Relaxed structures from a DFT study of these cases:
- MoO2Cl2 adsorbed on a full inhibitor layer of 1,2,4-triazole (bound by triazole + NH2* → C2H2N3* + NH3; 3.4 per nm²) on amorphous Si3N4 with 4.3 NH2 and 4.3 NH per nm²
- the reaction N-H* + MoO2Cl2 → N-MoO2Cl* + HCl at a full inhibitor layer of 1,2,4-triazole (bound by triazole + NH2* → C2H2N3* + NH3; 3.4 per nm²) on amorphous Si3N4 with 4.3 NH2 and 4.3 NH per nm²
- the reaction [C2H2N3]* + MoO2Cl2 → Cl* + [C2H2N3]MoO2Cl at a full inhibitor layer of 1,2,4-triazole (bound by triazole + NH2* → C2H2N3* + NH3; 3.4 per nm²) on amorphous Si3N4 with 4.3 NH2 and 4.3 NH per nm²
- MoO2Cl2 adsorbed on a full inhibitor layer of 1,2,4-triazole (bound by triazole + NH2* → C2H2N3* + NH3; 3.4 per nm²), less one molecule per cell, on amorphous Si3N4 with 4.3 NH2 and 4.3 NH per nm²
- the reaction N-H* + MoO2Cl2 → N-MoO2Cl* + HCl at a full inhibitor layer of 1,2,4-triazole (bound by triazole + NH2* → C2H2N3* + NH3; 3.4 per nm²), less one molecule per cell, on amorphous Si3N4 with 4.3 NH2 and 4.3 NH per nm²
- the reaction [C2H2N3]* + MoO2Cl2 → Cl* + [C2H2N3]MoO2Cl at a full inhibitor layer of 1,2,4-triazole (bound by triazole + NH2* → C2H2N3* + NH3; 3.4 per nm²), less one molecule per cell, on amorphous Si3N4 with 4.3 NH2 and 4.3 NH per nm²

They can include metastable forms and reference structures, such as a clean host or a free molecule. Learned potentials proposed many of the starting structures, and made any amorphous part.

A slab (C6Cl2H28MoN52O2Si31), relaxed in r2SCAN+rVV10 with the first 39 atoms held:
122
Lattice="10.7284 0 0 0.5929 10.8538 0 0 0 25" pbc="T T F"
H 2.188 4.547 6
H 5.754 2.33 6.18
H 10.494 4.261 6.169
H 3.997 7.335 6.398
H 6.981 8.052 6.418
H 3.483 2.948 6.589
H 6.258 10.457 6.727
H 5.228 4.859 6.786
Si 1.007 4.577 6.898
H 1.956 8.568 7.009
H 10.335 1.802 7.179
N 3.734 6.919 7.282
Si 5.192 1.868 7.478
N 3.711 2.662 7.536
N 8.811 6.255 7.483
H 2.967 10.382 7.474
N 5.474 0.144 7.553
H 8.732 0.884 7.606
H 11.187 8.916 7.608
N 0.959 6.191 7.706
Si 7.428 7.49 7.714
N 8.138 0.096 7.828
Si 4.791 5.75 7.882
Si 2.231 7.385 7.867
N 10.335 8.554 8.019
N 1.193 3.546 8.275
Si 10.277 6.88 8.401
N 3.258 10.443 8.433
Si 10.619 2.415 8.501
N 6.178 6.616 8.522
Si 6.697 0.455 8.707
N 6.376 2.136 8.839
Si 2.889 3.427 8.774
Si 9.291 9.658 8.783
Si 8.696 4.95 8.914
N 7.897 8.588 8.904
N 9.094 3.269 8.985
N 3.942 4.813 9.137
N 2.371 7.853 9.543
Si 2.259 0.796 9.611
N 0.538 1.143 9.569
Si 3.485 9.263 9.632
Si 7.501 3.023 9.849
N 9.796 5.962 9.794
N 7.272 4.736 9.892
N 3.08 2.26 9.991
N 4.98 8.634 10.03
Si 6.643 8.917 10.041
Si 6.424 6.196 10.214
N 7.1 10.532 10.344
N 9.641 10.529 10.318
Si 3.925 5.102 10.82
N 3.425 10.564 10.799
Si 10.526 0.26 10.905
Si 1.944 7.08 11.106
N 7.063 7.577 11.076
N 2.29 5.343 11.255
N 5.012 6.292 11.252
N 7.792 2.451 11.47
Si 10.01 5.761 11.461
Si 8.418 10.365 11.52
Si 3.667 2.446 11.609
N 4.625 3.801 11.601
Si 4.675 7.946 11.634
N 0.97 9.672 11.609
N 11.091 7.06 11.762
N 10.496 4.127 11.858
N 4.744 1.267 12.228
N 3.019 7.983 12.157
Si 4.378 10.708 12.245
N 10.487 1.348 12.289
Si 9.415 2.757 12.331
Si 1.428 4.227 12.287
Si 10.634 8.586 12.449
N 8.953 8.88 12.369
N 2.208 2.703 12.542
H 5.149 3.973 12.458
N 8.677 6.011 12.519
Si 7.945 7.525 12.5
Si 6.452 1.774 12.574
N 5.269 9.273 12.602
N 7.383 0.389 12.925
Si 2.133 9.364 12.868
Si 1.296 1.386 13.205
N 2.951 10.831 13.298
H 8.738 5.468 13.373
H 5.435 9.183 13.599
H 7.808 10.632 13.721
N 6.172 2.925 13.808
N 9.028 3.191 13.949
N 1.547 5.01 13.901
N 0.846 8.834 13.886
H 3.671 5.099 14.07
N 7.06 7.577 14.064
H 6.974 3.395 14.209
H 5.972 5.733 14.154
H 9.741 3.747 14.416
H 5.449 2.747 14.494
C 2.704 5.292 14.507
H 8.738 2.449 14.574
C 6.157 6.713 14.571
H 0.93 8.244 14.701
N 0.522 5.319 14.751
N 0.891 1.737 14.878
N 7.083 8.694 14.866
H 9.985 0.444 15.369
N 1.756 2.491 15.635
N 5.582 7.218 15.647
C 10.739 1.135 15.719
N 2.492 5.793 15.706
C 1.136 5.786 15.818
C 6.19 8.427 15.795
H 5.963 9.1 16.606
H 0.62 6.123 16.703
Cl 5.002 4.421 16.758
Cl 3.046 8.521 16.794
C 1.303 2.314 16.86
N 0.226 1.488 16.965
Mo 4.014 6.459 17.424
H 1.764 2.801 17.707
O 5.239 7.062 18.41
O 2.836 5.885 18.478

A slab (C6Cl2H28MoN52O2Si31), relaxed in r2SCAN+rVV10 with the first 39 atoms held:
122
Lattice="10.7284 0 0 0.5929 10.8538 0 0 0 25" pbc="T T F"
H 2.188 4.547 6
H 5.754 2.33 6.18
H 10.494 4.261 6.169
H 3.997 7.335 6.398
H 6.981 8.052 6.418
H 3.483 2.948 6.589
H 6.258 10.457 6.727
H 5.228 4.859 6.786
Si 1.007 4.577 6.898
H 1.956 8.568 7.009
H 10.335 1.802 7.179
N 3.734 6.919 7.282
Si 5.192 1.868 7.478
N 3.711 2.662 7.536
N 8.811 6.255 7.483
H 2.967 10.382 7.474
N 5.474 0.144 7.553
H 8.732 0.884 7.606
H 11.187 8.916 7.608
N 0.959 6.191 7.706
Si 7.428 7.49 7.714
N 8.138 0.096 7.828
Si 4.791 5.75 7.882
Si 2.231 7.385 7.867
N 10.335 8.554 8.019
N 1.193 3.546 8.275
Si 10.277 6.88 8.401
N 3.258 10.443 8.433
Si 10.619 2.415 8.501
N 6.178 6.616 8.522
Si 6.697 0.455 8.707
N 6.376 2.136 8.839
Si 2.889 3.427 8.774
Si 9.291 9.658 8.783
Si 8.696 4.95 8.914
N 7.897 8.588 8.904
N 9.094 3.269 8.985
N 3.942 4.813 9.137
N 2.371 7.853 9.543
Si 2.277 0.805 9.608
N 0.558 1.151 9.555
Si 3.484 9.262 9.632
Si 7.493 3.031 9.837
N 9.789 5.964 9.797
N 7.272 4.741 9.89
N 3.08 2.277 10.009
N 4.985 8.648 10.027
Si 6.645 8.919 10.041
Si 6.418 6.198 10.219
N 7.112 10.532 10.331
N 9.659 10.566 10.285
Si 3.932 5.086 10.832
N 3.427 10.567 10.791
Si 10.552 0.255 10.873
Si 1.964 7.077 11.115
N 7.038 7.584 11.097
N 5 6.297 11.23
N 2.313 5.348 11.33
N 7.801 2.462 11.456
Si 10.003 5.767 11.465
Si 8.445 10.362 11.482
Si 3.676 2.468 11.63
N 4.668 3.804 11.636
Si 4.697 7.949 11.631
N 0.994 9.669 11.56
N 11.106 7.052 11.755
N 10.485 4.114 11.853
N 4.751 1.259 12.183
Si 9.433 2.719 12.214
N 3.035 7.998 12.15
Si 4.389 10.71 12.228
N 10.519 1.346 12.262
N 8.997 8.876 12.256
Si 1.423 4.262 12.37
Si 10.655 8.593 12.403
N 8.678 6.035 12.544
Si 7.958 7.567 12.508
Si 6.451 1.726 12.58
N 2.224 2.742 12.596
H 4.879 4.126 12.587
N 5.272 9.282 12.61
Si 2.143 9.38 12.834
N 7.416 0.363 12.883
Si 1.321 1.397 13.201
N 2.96 10.841 13.283
H 8.866 5.653 13.467
H 5.344 9.16 13.616
H 7.924 10.619 13.71
N 0.846 8.87 13.847
N 6.308 2.661 13.97
N 9.029 2.963 13.966
N 1.215 5.085 13.961
H 8.033 3.221 14.106
N 7.22 7.846 14.094
H 2.977 6.221 14.325
H 5.615 6.44 14.288
H 9.665 3.709 14.372
O 4.574 4.796 14.385
H 9.136 2.107 14.51
N 10.766 4.961 14.661
C 1.996 5.935 14.658
C 6.14 7.294 14.692
H 0.916 8.285 14.671
N 7.606 8.938 14.849
N 0.871 1.687 14.878
Mo 5.719 3.796 15.211
H 10.279 0.059 15.341
O 7.085 4.755 15.617
C 0.175 0.862 15.711
N 1.623 2.538 15.655
C 10.935 5.731 15.717
N 1.4 6.365 15.756
N 5.798 7.95 15.781
C 6.734 8.934 15.839
H 10.165 5.837 16.468
H 6.784 9.667 16.63
C 1.289 2.186 16.879
N 0.401 1.158 16.969
Cl 7.968 1.212 17.049
Cl 4.81 2.713 17.036
H 6.731 1.59 17.144
H 1.701 2.688 17.741

A slab (C6ClH27MoN52O2Si31), relaxed in r2SCAN+rVV10 with the first 39 atoms held:
120
Lattice="10.7284 0 0 0.5929 10.8538 0 0 0 25" pbc="T T F"
H 2.188 4.547 6
H 5.754 2.33 6.18
H 10.494 4.261 6.169
H 3.997 7.335 6.398
H 6.981 8.052 6.418
H 3.483 2.948 6.589
H 6.258 10.457 6.727
H 5.228 4.859 6.786
Si 1.007 4.577 6.898
H 1.956 8.568 7.009
H 10.335 1.802 7.179
N 3.734 6.919 7.282
Si 5.192 1.868 7.478
N 3.711 2.662 7.536
N 8.811 6.255 7.483
H 2.967 10.382 7.474
N 5.474 0.144 7.553
H 8.732 0.884 7.606
H 11.187 8.916 7.608
N 0.959 6.191 7.706
Si 7.428 7.49 7.714
N 8.138 0.096 7.828
Si 4.791 5.75 7.882
Si 2.231 7.385 7.867
N 10.335 8.554 8.019
N 1.193 3.546 8.275
Si 10.277 6.88 8.401
N 3.258 10.443 8.433
Si 10.619 2.415 8.501
N 6.178 6.616 8.522
Si 6.697 0.455 8.707
N 6.376 2.136 8.839
Si 2.889 3.427 8.774
Si 9.291 9.658 8.783
Si 8.696 4.95 8.914
N 7.897 8.588 8.904
N 9.094 3.269 8.985
N 3.942 4.813 9.137
N 2.371 7.853 9.543
Si 2.277 0.806 9.609
N 0.557 1.15 9.554
Si 3.484 9.263 9.632
Si 7.493 3.03 9.834
N 9.788 5.965 9.797
N 7.272 4.74 9.889
N 3.078 2.279 10.012
N 4.984 8.648 10.028
Si 6.645 8.918 10.04
Si 6.419 6.198 10.219
N 7.111 10.531 10.329
N 9.66 10.56 10.285
Si 3.932 5.087 10.834
N 3.426 10.567 10.793
Si 10.551 0.255 10.873
Si 1.962 7.078 11.115
N 7.041 7.582 11.094
N 5 6.298 11.231
N 2.312 5.349 11.329
N 7.805 2.456 11.447
Si 10.003 5.768 11.463
Si 8.444 10.36 11.48
Si 3.672 2.468 11.637
N 4.662 3.808 11.65
Si 4.694 7.95 11.632
N 0.993 9.67 11.563
N 10.489 4.117 11.843
N 11.105 7.054 11.755
N 4.75 1.26 12.187
Si 9.434 2.724 12.202
N 3.032 7.999 12.151
Si 4.388 10.711 12.23
N 10.516 1.348 12.259
N 8.994 8.876 12.264
Si 1.422 4.263 12.37
Si 10.653 8.594 12.406
N 8.677 6.033 12.542
Si 7.957 7.563 12.508
Si 6.453 1.727 12.579
N 2.219 2.74 12.603
H 4.876 4.122 12.602
N 5.27 9.281 12.611
Si 2.141 9.38 12.837
N 7.416 0.361 12.879
Si 1.314 1.393 13.204
N 2.958 10.843 13.285
H 8.874 5.656 13.466
H 5.336 9.162 13.617
H 7.896 10.604 13.693
N 9.023 2.994 13.944
N 0.844 8.872 13.851
N 6.34 2.66 13.965
N 1.214 5.09 13.96
H 8.006 3.202 14.072
N 7.203 7.831 14.092
H 9.636 3.762 14.342
H 2.994 6.193 14.343
H 5.649 6.365 14.283
H 9.173 2.151 14.495
O 4.551 4.731 14.477
N 10.756 4.989 14.648
C 2.003 5.928 14.663
C 6.128 7.251 14.674
H 0.916 8.287 14.674
N 7.523 8.955 14.828
N 0.828 1.679 14.874
H 10.082 0.172 15.286
Mo 5.733 3.736 15.26
C 10.72 0.957 15.672
N 1.561 2.521 15.672
O 7.082 4.714 15.678
C 10.928 5.758 15.705
N 5.728 7.922 15.735
N 1.403 6.371 15.754
C 6.621 8.945 15.791
H 10.153 5.876 16.448
H 6.608 9.704 16.559
N 0.114 1.318 16.93
C 1.086 2.269 16.875
Cl 4.935 2.538 17.032
H 1.455 2.79 17.745

A slab (C6Cl2H28MoN52O2Si31), relaxed in r2SCAN+rVV10 with the first 39 atoms held:
122
Lattice="10.7284 0 0 0.5929 10.8538 0 0 0 25" pbc="T T F"
H 2.188 4.547 6
H 5.754 2.33 6.18
H 10.494 4.261 6.169
H 3.997 7.335 6.398
H 6.981 8.052 6.418
H 3.483 2.948 6.589
H 6.258 10.457 6.727
H 5.228 4.859 6.786
Si 1.007 4.577 6.898
H 1.956 8.568 7.009
H 10.335 1.802 7.179
N 3.734 6.919 7.282
Si 5.192 1.868 7.478
N 3.711 2.662 7.536
N 8.811 6.255 7.483
H 2.967 10.382 7.474
N 5.474 0.144 7.553
H 8.732 0.884 7.606
H 11.187 8.916 7.608
N 0.959 6.191 7.706
Si 7.428 7.49 7.714
N 8.138 0.096 7.828
Si 4.791 5.75 7.882
Si 2.231 7.385 7.867
N 10.335 8.554 8.019
N 1.193 3.546 8.275
Si 10.277 6.88 8.401
N 3.258 10.443 8.433
Si 10.619 2.415 8.501
N 6.178 6.616 8.522
Si 6.697 0.455 8.707
N 6.376 2.136 8.839
Si 2.889 3.427 8.774
Si 9.291 9.658 8.783
Si 8.696 4.95 8.914
N 7.897 8.588 8.904
N 9.094 3.269 8.985
N 3.942 4.813 9.137
N 2.371 7.853 9.543
Si 2.259 0.796 9.614
N 0.537 1.141 9.567
Si 3.487 9.262 9.631
Si 7.501 3.023 9.845
N 9.8 5.955 9.787
N 7.273 4.736 9.89
N 3.071 2.264 9.998
N 4.982 8.632 10.025
Si 6.642 8.917 10.038
Si 6.427 6.195 10.214
N 7.099 10.53 10.34
N 9.642 10.529 10.323
Si 3.933 5.1 10.825
N 3.427 10.561 10.798
Si 10.528 0.267 10.908
Si 1.956 7.08 11.106
N 7.07 7.578 11.07
N 5.018 6.295 11.25
N 2.308 5.351 11.295
Si 10.019 5.751 11.449
N 7.795 2.444 11.46
Si 8.414 10.364 11.518
Si 3.665 2.455 11.615
N 4.642 3.797 11.597
Si 4.685 7.948 11.635
N 0.967 9.681 11.614
N 11.094 7.059 11.736
N 10.506 4.124 11.861
N 4.737 1.27 12.228
N 3.026 7.995 12.151
Si 4.378 10.709 12.246
N 10.505 1.359 12.29
Si 9.417 2.757 12.332
Si 1.433 4.25 12.334
Si 10.637 8.575 12.425
N 8.955 8.883 12.383
H 5.125 3.984 12.476
N 8.686 6.007 12.502
Si 7.948 7.519 12.495
Si 6.449 1.78 12.559
N 2.221 2.726 12.573
N 5.275 9.278 12.598
N 7.364 0.387 12.915
Si 2.132 9.364 12.863
Si 1.304 1.396 13.218
N 2.941 10.838 13.293
H 8.811 5.514 13.38
H 5.539 9.193 13.576
H 7.745 10.645 13.71
N 6.178 2.926 13.807
N 1.424 5.062 13.946
N 0.854 8.784 13.87
N 9.001 3.122 13.952
N 7.071 7.496 14.047
H 6.313 5.496 14.124
H 7.034 3.295 14.213
H 3.46 5.641 14.272
H 9.677 3.734 14.41
H 5.503 2.664 14.513
H 8.8 2.329 14.556
C 2.445 5.616 14.639
C 6.377 6.468 14.594
H 0.992 8.098 14.6
N 0.285 5.218 14.689
N 6.962 8.574 14.891
H 9.454 9.924 14.917
Cl 0.928 1.843 15.201
N 5.826 6.812 15.741
C 0.711 5.845 15.772
N 2.037 6.12 15.788
C 9.697 10.489 15.801
C 6.211 8.105 15.876
N 8.49 0.743 16.222
O 2.753 9.397 16.153
H 10.769 6.112 16.576
N 10.683 10.142 16.631
H 5.932 8.723 16.716
C 9.168 1.087 17.332
Mo 1.807 9.83 17.478
N 10.135 0.225 17.622
H 8.958 1.953 17.937
O 1.621 8.457 18.421
Cl 2.489 0.443 18.655

A slab (C4ClH26N49Si31), relaxed in r2SCAN+rVV10 with the first 39 atoms held:
111
Lattice="10.7284 0 0 0.5929 10.8538 0 0 0 25" pbc="T T F"
H 2.188 4.547 6
H 5.754 2.33 6.18
H 10.494 4.261 6.169
H 3.997 7.335 6.398
H 6.981 8.052 6.418
H 3.483 2.948 6.589
H 6.258 10.457 6.727
H 5.228 4.859 6.786
Si 1.007 4.577 6.898
H 1.956 8.568 7.009
H 10.335 1.802 7.179
N 3.734 6.919 7.282
Si 5.192 1.868 7.478
N 3.711 2.662 7.536
N 8.811 6.255 7.483
H 2.967 10.382 7.474
N 5.474 0.144 7.553
H 8.732 0.884 7.606
H 11.187 8.916 7.608
N 0.959 6.191 7.706
Si 7.428 7.49 7.714
N 8.138 0.096 7.828
Si 4.791 5.75 7.882
Si 2.231 7.385 7.867
N 10.335 8.554 8.019
N 1.193 3.546 8.275
Si 10.277 6.88 8.401
N 3.258 10.443 8.433
Si 10.619 2.415 8.501
N 6.178 6.616 8.522
Si 6.697 0.455 8.707
N 6.376 2.136 8.839
Si 2.889 3.427 8.774
Si 9.291 9.658 8.783
Si 8.696 4.95 8.914
N 7.897 8.588 8.904
N 9.094 3.269 8.985
N 3.942 4.813 9.137
N 2.371 7.853 9.543
Si 2.259 0.797 9.613
N 0.538 1.139 9.562
Si 3.486 9.262 9.632
Si 7.5 3.023 9.843
N 9.8 5.958 9.788
N 7.272 4.736 9.889
N 3.068 2.267 10.001
N 4.982 8.633 10.021
Si 6.642 8.919 10.038
Si 6.425 6.195 10.213
N 7.102 10.532 10.342
N 9.646 10.526 10.319
Si 3.931 5.1 10.825
N 3.426 10.563 10.8
Si 10.531 0.263 10.903
Si 1.954 7.084 11.111
N 7.063 7.579 11.071
N 5.017 6.292 11.248
N 2.307 5.351 11.296
N 7.793 2.445 11.457
Si 10.024 5.756 11.45
Si 8.421 10.359 11.517
Si 3.663 2.453 11.62
N 4.637 3.797 11.6
Si 4.692 7.947 11.631
N 0.97 9.676 11.609
N 11.096 7.064 11.751
N 10.508 4.125 11.856
N 3.032 7.996 12.15
N 4.741 1.269 12.229
Si 4.382 10.707 12.246
N 10.507 1.359 12.277
Si 9.421 2.755 12.317
Si 1.434 4.246 12.335
Si 10.637 8.585 12.445
N 8.954 8.878 12.376
H 5.122 3.991 12.476
N 8.686 6.004 12.5
Si 7.948 7.518 12.494
Si 6.455 1.773 12.56
N 2.221 2.72 12.584
N 5.282 9.278 12.593
N 7.382 0.388 12.915
Si 2.136 9.367 12.858
Si 1.296 1.388 13.23
N 2.951 10.833 13.301
H 8.81 5.515 13.38
H 5.584 9.201 13.56
H 7.829 10.648 13.725
N 6.183 2.907 13.816
N 9.003 3.115 13.943
N 1.423 5.066 13.942
N 0.861 8.814 13.878
N 7.056 7.472 14.039
H 6.333 5.458 14.068
H 7.028 3.286 14.235
H 3.438 5.73 14.233
H 9.681 3.732 14.394
H 8.874 2.297 14.527
H 5.465 2.688 14.492
C 2.428 5.673 14.611
C 6.379 6.42 14.56
N 0.286 5.197 14.692
H 0.961 8.182 14.66
N 6.926 8.528 14.906
Cl 0.862 1.779 15.2
N 5.819 6.727 15.712
C 0.695 5.868 15.754
N 2.011 6.193 15.751
C 6.181 8.024 15.877
H 10.747 6.131 16.554
H 5.894 8.615 16.733
